Relaxed structures: Pm-3m TmAu(110) on P63/mmc Hf(10-10)

6 cells of TmAu(110) on 6 of Hf(10-10), with [1-10] along [1-210]; the film is strained by −3.8% and −4.6% in the plane and +4.4% along its normal. The learned potential PET-MAD placed the film on the substrate, for up to three pairs of terminations. DFT then relaxed up to 6 Å on each side of the interface, with the rest of the substrate held and the rest of the film rigid, and the same atoms of each slab alone.

The interface (30 Au, 60 Hf and 30 Tm atoms), relaxed in r2SCAN+rVV10:
120
Lattice="9.5482 0 0 0 10.0441 0 0 0 38.4" pbc="T T F"
Hf 3.165 3.772 6.562
Hf 6.348 3.772 6.562
Hf 9.531 3.772 6.562
Hf 3.165 8.793 6.562
Hf 6.348 8.793 6.562
Hf 9.531 8.793 6.562
Hf 1.576 1.257 7.452
Hf 4.759 1.257 7.452
Hf 7.942 1.257 7.452
Hf 1.576 6.279 7.452
Hf 4.759 6.279 7.452
Hf 7.942 6.279 7.452
Hf 1.582 3.771 9.232
Hf 4.765 3.771 9.232
Hf 7.947 3.771 9.232
Hf 1.582 8.793 9.232
Hf 4.765 8.793 9.232
Hf 7.947 8.793 9.232
Hf 3.175 1.257 10.176
Hf 6.357 1.257 10.176
Hf 9.54 1.257 10.176
Hf 3.175 6.279 10.176
Hf 6.357 6.279 10.176
Hf 9.54 6.279 10.176
Hf 0 3.767 12.003
Hf 3.183 3.767 12.003
Hf 6.365 3.767 12.003
Hf 0 8.789 12.003
Hf 3.183 8.789 12.003
Hf 6.365 8.789 12.003
Hf 1.591 1.255 12.922
Hf 4.774 1.255 12.922
Hf 7.957 1.255 12.922
Hf 1.591 6.278 12.922
Hf 4.774 6.278 12.922
Hf 7.957 6.278 12.922
Hf 1.601 3.767 14.78
Hf 4.767 3.775 14.773
Hf 7.944 3.757 14.772
Hf 1.584 8.795 14.771
Hf 4.768 8.781 14.778
Hf 7.943 8.803 14.77
Hf 9.53 6.266 15.649
Hf 3.186 1.239 15.69
Hf 6.338 1.26 15.697
Hf 9.546 1.286 15.678
Hf 3.173 6.3 15.653
Hf 6.389 6.281 15.661
Hf 0 8.79 17.424
Hf 3.207 3.788 17.481
Hf 6.365 3.806 17.523
Hf 6.313 8.778 17.512
Hf 0.009 3.788 17.584
Hf 3.162 8.773 17.576
Hf 1.575 6.28 18.311
Hf 4.763 6.291 18.257
Hf 1.583 1.194 18.359
Hf 4.729 1.27 18.374
Hf 7.95 1.253 18.381
Hf 8.02 6.375 18.453
Au 2.301 3.384 20.111
Au 7.585 3.479 20.068
Au 7.607 9.245 20.103
Tm 0.824 8.512 20.537
Tm 4.863 8.343 20.645
Au 3.036 0.507 20.651
Tm 4.96 4.451 20.79
Au 2.847 6.419 20.821
Tm 0.219 5.099 21.009
Au 7.045 6.433 21.003
Tm 0.092 1.666 21.165
Tm 5.92 1.327 21.265
Tm 7.62 8.412 23.067
Tm 2.829 1.684 23.274
Tm 2.805 5.046 23.441
Tm 7.476 4.978 23.43
Tm 2.759 8.356 23.408
Au 5.193 6.771 23.548
Au 5.143 3.3 23.615
Au 0.45 3.392 23.606
Au 0.441 10.021 23.635
Tm 7.631 1.694 23.737
Au 0.356 6.694 23.675
Au 5.174 9.959 23.667
Tm 0.401 1.662 26.042
Tm 5.175 1.662 26.042
Au 2.788 3.336 26.042
Au 7.562 3.336 26.042
Tm 0.401 5.01 26.042
Tm 5.175 5.01 26.042
Au 2.788 6.684 26.042
Au 7.562 6.684 26.042
Tm 0.401 8.358 26.042
Tm 5.175 8.358 26.042
Au 2.788 10.032 26.042
Au 7.562 10.032 26.042
Tm 2.786 1.666 28.64
Tm 7.56 1.666 28.64
Tm 2.786 5.014 28.64
Tm 7.56 5.014 28.64
Tm 2.786 8.362 28.64
Tm 7.56 8.362 28.64
Au 0.398 3.342 29.027
Au 5.172 3.342 29.027
Au 0.398 6.69 29.027
Au 5.172 6.69 29.027
Au 0.398 10.038 29.027
Au 5.172 10.038 29.027
Au 2.783 3.342 31.117
Au 7.557 3.342 31.117
Au 2.783 6.69 31.117
Au 7.557 6.69 31.117
Au 2.783 10.038 31.117
Au 7.557 10.038 31.117
Tm 0.397 1.668 31.574
Tm 5.171 1.668 31.574
Tm 0.397 5.016 31.574
Tm 5.171 5.016 31.574
Tm 0.397 8.364 31.574
Tm 5.171 8.364 31.574

The strained slab of Pm-3m TmAu(110) alone (30 Au and 30 Tm atoms), relaxed in r2SCAN+rVV10:
60
Lattice="9.5482 0 0 0 10.0441 0 0 0 25.6" pbc="T T F"
Tm 0.389 1.716 7.472
Tm 5.162 1.716 7.472
Tm 0.388 5.064 7.473
Tm 5.163 5.065 7.473
Tm 0.388 8.413 7.471
Tm 5.163 8.412 7.473
Au 2.775 0.042 7.855
Au 7.55 0.043 7.855
Au 2.776 3.391 7.856
Au 7.55 3.39 7.856
Au 2.776 6.738 7.856
Au 7.549 6.738 7.856
Au 5.163 0.033 9.954
Au 0.389 0.052 9.957
Au 0.389 3.38 9.96
Au 5.163 3.4 9.956
Au 0.389 6.739 9.953
Au 5.163 6.739 9.964
Tm 2.783 1.716 10.259
Tm 7.543 1.716 10.259
Tm 2.772 5.064 10.259
Tm 7.554 5.064 10.259
Tm 2.772 8.412 10.259
Tm 7.554 8.413 10.259
Au 2.777 0.04 12.787
Au 7.551 0.04 12.787
Tm 0.39 1.714 12.787
Tm 5.164 1.714 12.787
Au 2.777 3.388 12.787
Au 7.551 3.388 12.787
Tm 0.39 5.062 12.787
Tm 5.164 5.062 12.787
Au 2.777 6.736 12.787
Au 7.551 6.736 12.787
Tm 0.39 8.41 12.787
Tm 5.164 8.41 12.787
Tm 2.775 1.718 15.385
Tm 7.549 1.718 15.385
Tm 2.775 5.066 15.385
Tm 7.549 5.066 15.385
Tm 2.775 8.414 15.385
Tm 7.549 8.414 15.385
Au 0.387 0.046 15.773
Au 5.162 0.046 15.773
Au 0.387 3.394 15.773
Au 5.162 3.394 15.773
Au 0.387 6.742 15.773
Au 5.162 6.742 15.773
Au 2.772 0.046 17.862
Au 7.546 0.046 17.862
Au 2.772 3.394 17.862
Au 7.546 3.394 17.862
Au 2.772 6.742 17.862
Au 7.546 6.742 17.862
Tm 0.386 1.72 18.319
Tm 5.16 1.72 18.319
Tm 0.386 5.068 18.319
Tm 5.16 5.068 18.319
Tm 0.386 8.416 18.319
Tm 5.16 8.416 18.319
